Relaxed structures from a DFT study of interstitial H near the interface of SiO2 on Si(110)

They can include metastable forms and reference structures, such as a clean host or a free molecule. Learned potentials proposed many of the starting structures, and made any amorphous part.

A periodic cell (H7O73Si152, net moment 1 μB), relaxed in r2SCAN:
232
Lattice="10.8886 0 0 0 11.5491 0 -0.1241 0.8352 31.0585" pbc="T T T"
Si 1.499 0.308 0.537
Si 1.514 4.068 0.546
Si 7.915 2.146 0.707
Si 2.853 6.011 0.7
Si 7.969 6.087 0.664
Si 1.442 7.881 0.674
Si 2.719 9.856 0.687
Si 2.903 2.182 0.779
Si 6.611 0.186 0.903
Si 6.675 4.133 0.855
Si 6.638 7.996 0.878
Si 7.964 9.866 0.958
Si 0.015 0.27 2.447
Si 0.023 4.094 2.448
Si 9.508 2.177 2.47
Si 9.522 6.022 2.464
Si 0.006 7.931 2.559
Si 9.555 9.875 2.614
Si 4.026 6.004 2.734
Si 3.965 9.864 2.694
Si 5.308 0.233 2.796
Si 4.025 2.189 2.811
Si 5.382 4.099 2.784
Si 5.326 7.954 2.774
Si 1.275 0.258 4.49
Si 8.169 2.169 4.47
Si 1.26 4.101 4.499
Si 8.173 6.024 4.459
Si 8.189 9.876 4.547
Si 6.811 0.238 4.582
Si 2.61 2.186 4.635
Si 6.823 4.099 4.597
Si 2.625 6.009 4.591
Si 1.285 7.939 4.55
Si 6.813 7.956 4.574
Si 2.617 9.875 4.585
Si 10.838 0.249 6.447
Si 9.48 2.168 6.435
Si 10.821 4.101 6.441
Si 9.477 6.031 6.434
Si 5.418 0.25 6.485
Si 4.048 2.177 6.498
Si 5.421 4.099 6.492
Si 4.051 6.022 6.472
Si 5.42 7.95 6.481
Si 10.836 7.948 6.484
Si 4.045 9.876 6.47
Si 9.485 9.875 6.503
Si 6.76 0.249 8.414
Si 1.333 0.251 8.37
Si 2.69 2.179 8.412
Si 8.119 2.174 8.364
Si 1.326 4.104 8.359
Si 6.765 4.102 8.416
Si 2.696 6.026 8.394
Si 8.116 6.032 8.364
Si 1.334 7.949 8.394
Si 6.756 7.954 8.42
Si 2.696 9.875 8.405
Si 8.12 9.874 8.416
Si 4.044 2.18 10.336
Si 9.495 2.176 10.278
Si -0.038 4.108 10.282
Si 5.406 4.104 10.337
Si 4.049 6.03 10.323
Si 9.492 6.035 10.279
Si -0.026 7.954 10.322
Si 4.044 9.877 10.344
Si 9.5 9.875 10.32
Si -0.031 11.8 10.301
Si 5.403 11.802 10.334
Si 5.407 7.957 10.352
Si 2.67 2.181 12.244
Si 8.134 2.177 12.203
Si 1.321 4.115 12.212
Si 6.78 4.108 12.247
Si 2.689 6.035 12.239
Si 8.137 6.038 12.206
Si 8.151 9.879 12.244
Si 1.321 11.798 12.24
Si 6.781 11.794 12.239
Si 1.327 7.958 12.263
Si 6.777 7.968 12.278
Si 2.688 9.882 12.276
Si 4.063 2.168 14.137
Si 9.513 2.176 14.103
Si -0.034 4.109 14.134
Si 9.493 6.045 14.122
Si 4.079 6.052 14.142
Si 5.407 4.097 14.166
Si -0.027 7.96 14.199
Si 5.411 7.98 14.214
Si 4.031 9.889 14.226
Si 9.493 9.876 14.178
Si -0.028 11.801 14.174
Si 5.412 11.806 14.153
Si 8.203 2.185 16.032
Si 1.455 4.093 15.964
Si 8.067 6.042 15.986
Si 2.715 6.05 16.04
Si 2.767 2.152 16.081
Si 6.779 4.082 16.076
Si 8.074 9.893 16.06
Si 1.319 11.835 16.119
Si 6.777 11.84 16.064
Si 1.301 7.953 16.162
Si 6.699 7.977 16.198
Si 2.666 9.885 16.182
Si 9.5 5.936 17.8
Si 9.627 2.316 17.929
Si 0.165 4.182 17.859
Si 4.116 2.171 18.028
Si 5.454 4.101 18.041
Si 4.025 5.973 17.983
Si 10.687 7.953 18.012
Si 9.418 9.947 17.957
Si 5.45 11.784 18.006
Si -0.053 11.81 18.057
Si 5.279 7.928 18.168
Si 3.982 9.964 18.171
O 8.57 2.755 19.123
O 8.569 5.521 19.106
H 3.21 2.172 19.217
O 0.983 4.33 19.301
O 3.079 5.942 19.331
O 8.525 10.056 19.347
O 6.425 11.691 19.332
O 6.366 4.13 19.429
O 0.849 11.602 19.424
O 6.088 7.662 19.602
O 3.122 10.281 19.558
Si 7.961 4.141 19.705
Si 1.886 5.323 20.217
Si 7.435 10.831 20.248
Si 0.274 7.919 20.302
Si 1.763 10.656 20.375
O 1.016 6.554 20.803
O 1.055 9.261 20.779
H 9.833 7.947 20.939
Si 6.098 8.184 21.126
O 6.666 9.699 21.115
O 8.375 4.138 21.244
O 8.117 11.882 21.269
O 2.483 4.494 21.457
O 4.605 8.238 21.776
O 1.965 11.457 21.757
O 6.954 7.205 22.116
O 4.963 3.998 22.315
O 3.129 2.095 22.381
Si 3.373 3.689 22.508
Si 7.726 0.857 22.747
O 6.639 2.045 22.726
Si 8.78 4.632 22.706
O 9.202 6.202 22.801
Si 2.107 0.982 22.956
Si 6.119 3.448 23.324
O 10.011 3.759 23.257
Si 8.084 7.275 23.295
O 0.736 1.707 23.425
Si 4.414 8.363 23.38
O 9.056 1.31 23.516
O 7.4 4.411 23.543
O 8.39 8.87 23.471
O 7.031 11.199 23.536
O 3.162 9.29 23.762
Si 10.235 2.311 23.953
O 2.976 4.068 24.044
O 4.093 6.888 23.989
O 5.78 8.979 24.015
Si 7.199 9.747 24.176
O 2.702 11.79 24.275
H 0.392 9.234 24.592
O 0.793 10.097 24.716
O 5.411 3.328 24.783
Si 2.398 10.281 24.793
O 7.808 6.83 24.852
Si 3.967 3.839 25.314
Si 3.623 6.731 25.536
O 10.126 2.521 25.563
O 2.028 7.027 25.696
O 7.528 9.98 25.743
O 10.289 7.072 25.875
H 6.386 0.701 26.123
O 9.02 4.837 26.145
O 4.03 5.265 26.084
Si 8.796 6.437 26.079
O 3.407 2.704 26.293
O 4.438 7.863 26.338
O 2.934 10.031 26.31
Si 0.782 7.041 26.728
Si 6.692 10.961 26.742
Si 9.483 3.408 26.751
Si 4.095 9.239 27.115
O 5.356 10.212 27.198
O 8.16 7.024 27.446
O 1.563 1.276 27.48
O 8.181 2.75 27.479
Si 2.778 2.303 27.704
O 0.92 5.778 27.7
O 0.817 8.34 27.669
O 10.542 3.571 27.966
O 10.064 12.086 28.007
O 7.553 11.19 28.088
O 2.24 3.633 28.464
O 3.838 1.504 28.627
Si 0.849 4.451 28.597
O 3.794 8.748 28.634
Si 0.679 12.126 28.62
O 9.599 9.588 28.704
Si 9.005 11.086 28.713
Si 7.519 3.337 28.837
O 7.528 4.933 28.793
Si 7.454 6.538 28.815
O 5.983 2.886 28.935
O 5.913 7.05 28.876
Si 0.29 9.22 28.896
O 1.145 10.599 28.892
Si 4.755 7.903 29.644
Si 4.853 2.071 29.743
O 0.734 1.344 30.058
O 0.581 4.818 30.148
O 8.306 7.024 30.115
O 8.351 2.82 30.164
H 8.921 1.059 30.288
O 0.458 8.506 30.326
O 8.98 11.628 30.271
O 3.785 6.906 30.477
O 5.554 0.888 30.584
O 5.511 8.941 30.622
H 3.557 10.672 30.619
O 4.019 3.036 30.735
H 5.612 5.005 30.767

A periodic cell (H7O73Si152, net moment 1 μB), relaxed in r2SCAN:
232
Lattice="10.8886 0 0 0 11.5491 0 -0.1241 0.8352 31.0585" pbc="T T T"
Si 1.536 0.324 0.591
Si 7.93 2.151 0.611
Si 1.479 4.082 0.553
Si 7.962 6.086 0.625
Si 1.466 7.89 0.634
Si 7.846 9.916 0.612
Si 2.849 6.004 0.668
Si 2.743 9.867 0.689
Si 6.553 0.261 0.805
Si 2.906 2.224 0.766
Si 6.692 4.131 0.843
Si 6.599 7.974 0.816
H 8.667 9.873 1.887
Si 9.496 2.191 2.429
Si 0.012 4.11 2.448
Si 9.517 6.044 2.443
Si 0.085 0.357 2.49
Si 0.077 7.891 2.553
Si 4.073 6.031 2.688
Si 3.992 9.883 2.691
Si 5.344 0.247 2.774
Si 4.062 2.214 2.789
Si 5.418 4.12 2.778
Si 5.377 7.993 2.781
Si 9.973 9.909 3.133
Si 1.323 0.289 4.518
Si 8.196 2.188 4.455
Si 1.301 4.119 4.48
Si 8.201 6.04 4.46
Si 1.338 7.937 4.546
Si 6.832 0.265 4.577
Si 2.67 2.213 4.638
Si 6.851 4.117 4.597
Si 2.69 6.017 4.577
Si 6.838 7.964 4.596
Si 2.642 9.892 4.581
Si 8.193 9.891 4.646
Si 9.515 2.19 6.423
Si -0.026 4.12 6.428
Si 9.514 6.047 6.432
Si -0.019 0.269 6.457
Si 5.442 0.269 6.483
Si 4.09 2.208 6.505
Si 5.47 4.117 6.506
Si 4.092 6.026 6.473
Si -0.017 7.962 6.473
Si 5.44 7.966 6.494
Si 4.071 9.894 6.466
Si 9.525 9.891 6.552
Si 1.359 0.272 8.378
Si 6.789 0.266 8.411
Si 2.719 2.197 8.411
Si 8.153 2.189 8.359
Si 1.352 4.117 8.356
Si 6.806 4.117 8.424
Si 2.722 6.038 8.388
Si 8.151 6.049 8.364
Si 1.361 7.961 8.39
Si 6.783 7.967 8.427
Si 2.719 9.892 8.401
Si 8.146 9.889 8.449
Si 4.067 2.195 10.336
Si 9.52 2.188 10.28
Si -0.016 4.12 10.279
Si 5.431 4.118 10.335
Si 4.07 6.042 10.319
Si 9.518 6.05 10.282
Si 0 7.967 10.322
Si 4.067 9.891 10.34
Si 9.526 9.889 10.343
Si -0.006 11.814 10.307
Si 5.425 11.817 10.328
Si 5.427 7.968 10.352
Si 2.689 2.194 12.242
Si 8.152 2.188 12.201
Si 1.338 4.126 12.21
Si 6.799 4.12 12.246
Si 2.707 6.046 12.234
Si 8.157 6.05 12.208
Si 1.342 11.81 12.243
Si 6.798 11.806 12.237
Si 1.347 7.971 12.264
Si 6.795 7.978 12.278
Si 2.709 9.894 12.273
Si 8.168 9.891 12.256
Si 4.077 2.178 14.136
Si 9.526 2.187 14.104
Si -0.021 4.118 14.129
Si 4.091 6.062 14.137
Si 9.508 6.056 14.128
Si 5.42 4.107 14.159
Si -0.012 7.971 14.199
Si 5.423 7.989 14.211
Si 4.045 9.899 14.225
Si 9.507 9.886 14.188
Si -0.015 11.811 14.171
Si 5.426 11.817 14.151
Si 8.211 2.196 16.034
Si 1.463 4.1 15.959
Si 8.076 6.049 15.991
Si 2.72 6.06 16.03
Si 2.775 2.159 16.077
Si 6.787 4.091 16.067
Si 8.082 9.902 16.066
Si 1.327 11.844 16.114
Si 6.787 11.85 16.064
Si 1.309 7.963 16.164
Si 6.709 7.985 16.194
Si 2.676 9.896 16.18
Si 9.503 5.938 17.81
Si 9.632 2.325 17.935
Si 0.17 4.188 17.853
Si 4.122 2.178 18.024
Si 5.454 4.11 18.023
Si 4.028 5.984 17.969
Si 10.688 7.958 18.012
Si 9.419 9.954 17.967
Si -0.051 11.817 18.048
Si 5.462 11.795 18.008
Si 5.284 7.937 18.155
Si 3.994 9.974 18.166
O 8.589 2.762 19.143
O 8.591 5.518 19.13
H 3.217 2.181 19.213
O 0.993 4.336 19.291
O 3.079 5.96 19.313
O 6.441 11.707 19.333
O 6.369 4.136 19.406
O 8.535 10.068 19.363
O 0.857 11.606 19.408
O 6.09 7.663 19.589
O 3.13 10.285 19.552
Si 7.956 4.144 19.715
Si 1.894 5.332 20.204
Si 0.276 7.92 20.301
Si 7.435 10.835 20.258
Si 1.766 10.658 20.361
O 1.022 6.557 20.799
O 1.06 9.263 20.767
H 9.838 7.948 20.945
Si 6.09 8.183 21.114
O 6.647 9.702 21.105
O 8.296 4.135 21.27
O 8.105 11.87 21.304
O 2.502 4.501 21.435
O 1.955 11.463 21.739
O 4.6 8.223 21.766
O 6.952 7.201 22.094
O 4.96 3.986 22.338
O 3.113 2.098 22.37
Si 3.365 3.689 22.501
Si 8.734 4.61 22.728
Si 7.71 0.835 22.785
O 6.619 2.018 22.759
O 9.176 6.176 22.806
Si 2.091 0.983 22.941
O 9.981 3.737 23.241
Si 8.074 7.274 23.277
O 0.719 1.703 23.42
Si 6.09 3.414 23.364
Si 4.406 8.339 23.371
O 8.381 8.869 23.452
O 9.039 1.29 23.556
O 7.374 4.373 23.6
O 7.015 11.182 23.58
O 3.151 9.265 23.744
Si 10.22 2.303 23.96
O 2.938 4.072 24.026
O 4.09 6.859 23.971
O 5.771 8.95 24.015
Si 7.189 9.719 24.194
O 2.683 11.774 24.249
H 0.333 9.233 24.607
O 0.758 10.093 24.628
Si 2.361 10.264 24.747
O 5.338 3.258 24.803
O 7.79 6.846 24.835
Si 3.894 3.797 25.313
Si 3.593 6.682 25.508
O 10.13 2.545 25.568
O 1.986 6.923 25.63
O 7.53 9.914 25.763
O 10.265 7.168 25.885
O 9.056 4.888 26.115
O 4.01 5.225 26.076
Si 8.788 6.483 26.062
O 3.234 2.683 26.261
O 4.36 7.835 26.328
O 2.858 10.014 26.275
H 6.573 12.235 26.279
Si 9.447 3.442 26.73
Si 0.778 7.039 26.697
Si 6.716 10.875 26.798
Si 4.033 9.236 27.068
O 5.281 10.228 27.076
O 8.108 2.79 27.383
O 8.117 7.05 27.416
O 1.345 1.322 27.547
O 1.002 8.328 27.631
Si 2.612 2.308 27.689
O 0.802 5.791 27.695
O 10.442 3.588 28.002
O 7.477 10.898 28.225
O 2.145 3.665 28.445
O 9.862 12.042 28.351
O 9.689 9.435 28.48
O 3.7 1.531 28.602
Si 0.756 4.476 28.606
O 3.76 8.783 28.604
O 7.422 4.947 28.709
Si 0.544 12.133 28.735
O 5.903 2.88 28.826
Si 7.442 3.348 28.753
Si 7.401 6.546 28.766
O 5.87 7.083 28.83
Si 0.368 9.189 28.823
O 1.119 10.624 28.894
Si 8.934 10.814 28.86
Si 4.676 7.877 29.593
Si 4.752 2.133 29.665
O 8.28 2.872 30.071
O 8.267 7.013 30.068
O 0.691 1.339 30.162
O 0.53 4.847 30.164
O 0.495 8.508 30.281
O 3.7 6.848 30.378
O 5.428 0.962 30.542
O 8.829 10.873 30.475
O 5.375 8.875 30.648
H 3.556 10.705 30.603
O 3.967 3.134 30.664
H 5.611 5.032 30.769

A periodic cell (H7O73Si152, charge -1), relaxed in r2SCAN:
232
Lattice="10.8886 0 0 0 11.5491 0 -0.1241 0.8352 31.0585" pbc="T T T"
Si 1.564 0.348 0.642
Si 1.532 4.103 0.569
Si 7.946 2.166 0.67
Si 2.883 6.048 0.67
Si 7.984 6.113 0.663
Si 1.464 7.896 0.674
Si 2.744 9.874 0.733
Si 2.944 2.23 0.788
H 10.626 9.863 0.779
Si 7.998 9.972 0.797
Si 6.595 0.256 0.915
Si 6.711 4.155 0.881
Si 6.677 8.046 0.879
Si 9.849 9.895 2.173
Si 0.095 0.355 2.523
Si 9.527 2.2 2.467
Si 0.033 4.121 2.46
Si 9.539 6.048 2.478
Si 0.082 7.897 2.592
Si 4.072 6.055 2.71
Si 4.012 9.89 2.719
Si 5.337 0.275 2.841
Si 4.06 2.232 2.826
Si 5.414 4.139 2.804
Si 5.396 7.996 2.811
Si 8.305 9.898 4.408
Si 8.183 2.183 4.468
Si 1.293 4.135 4.5
Si 8.19 6.062 4.474
Si 6.869 0.218 4.603
Si 1.312 0.293 4.551
Si 6.855 4.127 4.616
Si 2.674 6.041 4.586
Si 1.322 7.955 4.586
Si 6.877 8.026 4.613
Si 2.647 9.899 4.603
Si 2.644 2.222 4.652
Si 9.508 2.192 6.429
Si 10.848 4.128 6.443
Si 9.505 6.056 6.44
Si 9.476 9.896 6.448
Si 5.446 0.275 6.48
Si 10.848 0.259 6.476
Si 4.077 2.202 6.513
Si 5.449 4.121 6.507
Si 4.082 6.041 6.479
Si 5.446 7.97 6.485
Si 10.849 7.983 6.497
Si 4.074 9.897 6.484
Si 1.346 0.267 8.389
Si 6.781 0.264 8.412
Si 2.704 2.196 8.417
Si 8.142 2.19 8.362
Si 1.342 4.121 8.366
Si 6.791 4.119 8.425
Si 2.709 6.044 8.393
Si 8.138 6.052 8.369
Si 1.348 7.969 8.403
Si 6.779 7.976 8.423
Si 2.713 9.893 8.412
Si 8.151 9.894 8.393
Si 4.058 2.191 10.339
Si 9.509 2.187 10.281
Si -0.026 4.12 10.287
Si 5.42 4.117 10.338
Si 4.062 6.044 10.321
Si 9.506 6.049 10.288
Si -0.012 7.968 10.331
Si 4.06 9.889 10.349
Si 9.509 9.887 10.315
Si -0.018 11.81 10.313
Si 5.42 11.814 10.332
Si 5.425 7.969 10.352
Si 2.68 2.187 12.246
Si 8.142 2.183 12.203
Si 1.331 4.122 12.215
Si 6.788 4.115 12.249
Si 2.699 6.043 12.238
Si 8.147 6.045 12.214
Si 8.161 9.884 12.242
Si 1.33 11.804 12.248
Si 6.789 11.799 12.241
Si 1.336 7.966 12.27
Si 6.785 7.973 12.281
Si 2.7 9.889 12.28
Si 4.068 2.169 14.14
Si 9.518 2.178 14.105
Si -0.029 4.109 14.136
Si 9.498 6.046 14.134
Si 4.081 6.054 14.144
Si 5.411 4.099 14.163
Si -0.022 7.962 14.204
Si 5.415 7.98 14.214
Si 4.037 9.89 14.231
Si 9.496 9.877 14.181
Si -0.024 11.801 14.176
Si 5.419 11.808 14.156
Si 8.206 2.183 16.034
Si 1.453 4.088 15.968
Si 2.711 6.047 16.039
Si 8.069 6.036 16
Si 2.767 2.147 16.082
Si 6.78 4.078 16.071
Si 8.075 9.889 16.063
Si 1.319 11.831 16.119
Si 6.779 11.837 16.068
Si 1.299 7.95 16.168
Si 6.7 7.972 16.197
Si 2.667 9.881 16.185
Si 9.495 5.92 17.82
Si 9.625 2.308 17.934
Si 0.165 4.172 17.866
Si 4.115 2.162 18.027
Si 5.449 4.093 18.026
Si 4.018 5.963 17.978
Si 10.68 7.941 18.016
Si 9.414 9.938 17.962
Si 5.45 11.776 18.009
Si -0.056 11.801 18.051
Si 5.276 7.916 18.158
Si 3.983 9.955 18.171
O 8.573 2.74 19.136
O 8.586 5.497 19.143
H 3.215 2.169 19.22
O 0.985 4.315 19.308
O 3.084 5.921 19.334
O 6.421 11.679 19.339
O 6.359 4.121 19.413
O 8.527 10.052 19.357
O 0.848 11.591 19.416
O 6.09 7.633 19.585
O 3.122 10.269 19.559
Si 7.947 4.12 19.718
Si 1.888 5.31 20.222
Si 0.269 7.904 20.302
Si 7.426 10.813 20.256
Si 1.757 10.642 20.367
O 1.019 6.544 20.802
O 1.05 9.247 20.769
H 9.832 7.928 20.949
Si 6.094 8.144 21.113
O 6.649 9.667 21.099
O 8.294 4.093 21.271
O 8.1 11.866 21.283
O 2.477 4.489 21.47
O 1.947 11.442 21.747
O 4.6 8.174 21.762
O 6.96 7.156 22.085
O 3.085 2.08 22.385
O 4.937 3.965 22.354
Si 3.343 3.669 22.532
Si 8.729 4.576 22.729
Si 7.695 0.818 22.769
O 6.611 2.009 22.764
O 9.186 6.136 22.792
Si 2.074 0.955 22.957
O 9.961 3.689 23.251
Si 8.09 7.239 23.266
O 0.694 1.658 23.434
Si 6.078 3.403 23.374
Si 4.408 8.305 23.368
O 8.396 8.838 23.393
O 6.977 11.138 23.496
O 9.014 1.247 23.573
O 7.361 4.368 23.594
O 3.177 9.261 23.741
Si 10.198 2.261 23.982
O 4.074 6.839 23.991
O 5.793 8.892 23.983
O 2.929 4.035 24.063
Si 7.199 9.687 24.125
O 2.676 11.749 24.26
O 0.77 10.056 24.617
H 0.332 9.21 24.73
O 5.341 3.256 24.818
O 7.831 6.837 24.834
Si 2.37 10.235 24.76
Si 3.898 3.782 25.35
Si 3.604 6.687 25.543
O 10.116 2.511 25.585
O 2.01 6.974 25.688
O 7.561 9.917 25.675
O 10.296 7.143 25.89
H 6.518 12.243 26.022
O 9.075 4.868 26.116
O 4.003 5.22 26.096
Si 8.817 6.465 26.074
O 3.279 2.664 26.315
O 4.406 7.829 26.343
O 2.86 9.972 26.284
Si 6.721 10.933 26.641
Si 0.788 7.058 26.748
Si 9.47 3.43 26.757
O 5.306 10.259 26.964
Si 4.082 9.244 27.064
O 8.142 2.791 27.433
O 8.166 7.037 27.433
O 1.399 1.31 27.603
O 0.858 5.796 27.724
O 0.925 8.354 27.68
Si 2.665 2.292 27.754
O 10.496 3.595 27.998
O 7.517 11.072 28.014
O 9.897 12.098 28.376
O 2.194 3.664 28.481
Si 0.802 4.475 28.633
O 3.857 8.845 28.617
O 9.636 9.508 28.563
O 3.754 1.516 28.664
O 7.43 4.953 28.719
Si 7.473 3.354 28.804
Si 7.445 6.553 28.797
O 5.929 7.129 28.847
Si 8.875 10.92 28.827
Si 0.567 12.147 28.794
O 5.944 2.859 28.867
Si 0.31 9.216 28.894
O 1.108 10.627 28.95
Si 4.771 7.955 29.633
Si 4.817 2.103 29.734
O 8.311 2.909 30.127
O 8.308 7.002 30.102
O 0.727 1.374 30.203
O 0.564 4.847 30.184
O 0.474 8.495 30.325
O 3.792 6.934 30.421
O 8.499 11.047 30.361
O 5.51 0.944 30.611
O 5.51 8.964 30.649
O 4.034 3.124 30.712
H 3.574 10.707 30.658
H 5.644 5.047 30.794

A periodic cell (H7O73Si152, charge -1), relaxed in r2SCAN:
232
Lattice="10.8886 0 0 0 11.5491 0 -0.1241 0.8352 31.0585" pbc="T T T"
Si 7.976 6.05 0.546
Si 1.502 0.334 0.618
Si 7.926 2.171 0.62
Si 1.517 4.106 0.56
Si 2.878 6.048 0.674
Si 1.462 7.906 0.68
Si 2.732 9.886 0.705
Si 6.653 0.199 0.835
Si 2.91 2.214 0.763
Si 6.658 4.13 0.829
Si 8.095 9.914 0.817
Si 6.757 8.001 0.869
Si 9.531 2.269 2.413
Si 10.872 4.247 2.427
Si 9.347 6.278 2.443
Si 0.012 0.348 2.491
H 8.208 7.615 2.464
Si 0.025 8.011 2.549
Si 9.572 9.948 2.614
Si 4.075 6.05 2.698
Si 4.009 9.879 2.688
Si 5.357 0.254 2.76
Si 4.063 2.214 2.785
Si 5.41 4.129 2.78
Si 5.403 7.987 2.758
Si 8.196 2.197 4.427
Si 1.279 4.135 4.441
Si 1.306 0.302 4.494
Si 8.182 6.027 4.512
Si 1.312 7.97 4.529
Si 8.19 9.89 4.536
Si 6.834 0.268 4.57
Si 2.644 2.227 4.615
Si 6.839 4.11 4.609
Si 2.655 6.042 4.555
Si 6.835 7.96 4.588
Si 2.643 9.909 4.574
Si 10.861 0.275 6.443
Si 9.506 2.196 6.403
Si -0.023 4.121 6.413
Si 5.431 0.28 6.472
Si 4.06 2.201 6.493
Si 5.429 4.12 6.489
Si 4.064 6.049 6.453
Si 9.504 6.034 6.453
Si 5.429 7.979 6.482
Si 10.855 7.963 6.465
Si 4.059 9.904 6.468
Si 9.509 9.897 6.476
Si 8.141 2.199 8.34
Si 1.343 4.119 8.347
Si 1.342 0.271 8.372
Si 6.779 0.273 8.396
Si 2.703 2.194 8.406
Si 6.782 4.124 8.406
Si 2.708 6.043 8.377
Si 8.137 6.054 8.374
Si 1.347 7.968 8.381
Si 6.771 7.974 8.415
Si 2.706 9.897 8.398
Si 8.138 9.895 8.391
Si 4.058 2.194 10.327
Si 9.505 2.195 10.265
Si -0.025 4.125 10.271
Si 5.42 4.121 10.325
Si 4.061 6.047 10.308
Si 9.503 6.052 10.29
Si -0.013 7.97 10.312
Si 5.423 7.972 10.345
Si 4.059 9.893 10.335
Si 9.51 9.89 10.304
Si -0.023 11.818 10.296
Si 5.42 11.818 10.319
Si 2.681 2.193 12.234
Si 8.143 2.191 12.191
Si 1.331 4.128 12.203
Si 6.787 4.121 12.239
Si 2.7 6.048 12.225
Si 8.147 6.05 12.215
Si 8.159 9.89 12.232
Si 1.33 11.811 12.232
Si 6.79 11.806 12.229
Si 1.337 7.972 12.255
Si 6.785 7.979 12.275
Si 2.701 9.895 12.267
Si 4.068 2.176 14.129
Si 9.52 2.186 14.093
Si -0.025 4.118 14.127
Si 4.082 6.062 14.134
Si 9.5 6.054 14.133
Si 5.421 11.816 14.146
Si 5.412 4.106 14.154
Si -0.019 7.97 14.193
Si 5.418 7.988 14.209
Si 4.038 9.898 14.22
Si 9.499 9.884 14.17
Si -0.022 11.809 14.163
Si 8.212 2.192 16.025
Si 1.455 4.098 15.962
Si 8.075 6.044 16.001
Si 2.714 6.057 16.031
Si 2.769 2.157 16.072
Si 6.784 4.087 16.062
Si 8.08 9.898 16.056
Si 1.322 11.841 16.107
Si 6.784 11.847 16.058
Si 1.3 7.961 16.161
Si 6.705 7.981 16.192
Si 2.671 9.892 16.175
Si 9.5 5.928 17.823
Si 9.632 2.318 17.927
Si 0.174 4.182 17.866
Si 4.118 2.174 18.017
Si 5.454 4.103 18.016
Si 4.026 5.976 17.969
Si 10.681 7.953 18.012
Si 9.416 9.952 17.961
Si -0.049 11.811 18.043
Si 5.459 11.791 18.001
Si 5.281 7.931 18.152
Si 3.992 9.969 18.159
O 8.578 2.747 19.129
O 8.594 5.503 19.147
H 3.218 2.18 19.211
O 0.999 4.323 19.307
O 3.092 5.935 19.326
O 6.43 11.705 19.332
O 6.365 4.128 19.402
O 8.533 10.079 19.358
O 0.86 11.6 19.405
O 3.134 10.28 19.549
O 6.087 7.659 19.585
Si 7.951 4.125 19.716
Si 1.902 5.32 20.22
Si 0.281 7.915 20.297
Si 7.429 10.838 20.257
Si 1.77 10.653 20.358
O 1.03 6.553 20.795
O 1.065 9.258 20.761
H 9.846 7.943 20.945
Si 6.105 8.171 21.113
O 6.648 9.696 21.098
O 8.289 4.089 21.271
O 8.089 11.878 21.303
O 2.503 4.506 21.468
O 1.964 11.455 21.736
O 4.627 8.196 21.79
O 6.993 7.188 22.066
O 3.104 2.094 22.372
O 4.959 3.973 22.366
Si 3.363 3.682 22.532
Si 8.74 4.58 22.722
Si 7.705 0.82 22.798
O 6.608 1.998 22.8
O 9.202 6.142 22.765
Si 2.093 0.969 22.944
O 9.982 3.705 23.239
Si 8.119 7.256 23.248
O 0.715 1.675 23.419
Si 6.091 3.405 23.393
Si 4.453 8.32 23.4
O 8.431 8.851 23.418
O 9.038 1.266 23.566
O 7.383 4.362 23.6
O 7.025 11.143 23.569
O 3.223 9.276 23.77
Si 10.222 2.277 23.972
O 4.121 6.849 24.01
O 5.84 8.895 24.024
O 2.942 4.041 24.063
Si 7.246 9.688 24.189
O 2.695 11.767 24.249
O 0.794 10.066 24.598
H 0.361 9.219 24.717
O 5.35 3.27 24.836
O 7.848 6.825 24.802
Si 2.392 10.256 24.761
Si 3.9 3.787 25.359
Si 3.61 6.691 25.547
O 10.143 2.521 25.575
O 2.007 6.953 25.636
O 7.624 9.894 25.744
O 10.297 7.155 25.907
O 9.097 4.869 26.108
O 4.002 5.224 26.108
Si 8.82 6.462 26.053
O 3.269 2.664 26.313
O 2.86 10.012 26.294
H 6.74 12.24 26.257
O 4.37 7.842 26.373
Si 9.474 3.426 26.745
Si 0.81 7.02 26.723
Si 6.798 10.87 26.766
O 5.317 10.281 26.905
Si 4.083 9.28 27.068
O 8.132 2.782 27.389
O 8.105 7.028 27.375
O 1.362 1.294 27.568
Si 2.645 2.256 27.739
O 0.882 5.731 27.661
O 1.018 8.287 27.689
O 10.477 3.573 28.007
O 7.484 10.838 28.225
O 9.864 12.008 28.333
O 2.179 3.611 28.499
O 9.691 9.405 28.506
O 3.721 1.441 28.634
Si 0.799 4.448 28.623
O 7.258 4.93 28.59
O 3.879 8.933 28.631
Si 7.415 3.342 28.739
Si 7.381 6.522 28.725
O 5.913 2.77 28.813
Si 0.538 12.111 28.75
O 5.909 7.182 28.852
Si 0.366 9.166 28.865
O 1.116 10.603 28.91
Si 8.936 10.79 28.889
Si 4.799 2.016 29.699
Si 4.776 8.032 29.655
O 8.325 6.867 29.999
O 8.277 2.961 30.066
O 0.67 1.325 30.172
O 0.566 4.864 30.161
O 0.49 8.502 30.325
O 3.771 7.015 30.421
O 8.862 10.9 30.487
O 5.535 0.866 30.557
H 3.544 10.738 30.618
O 4.01 3.013 30.696
O 5.524 9.023 30.672
H 5.549 4.997 30.774
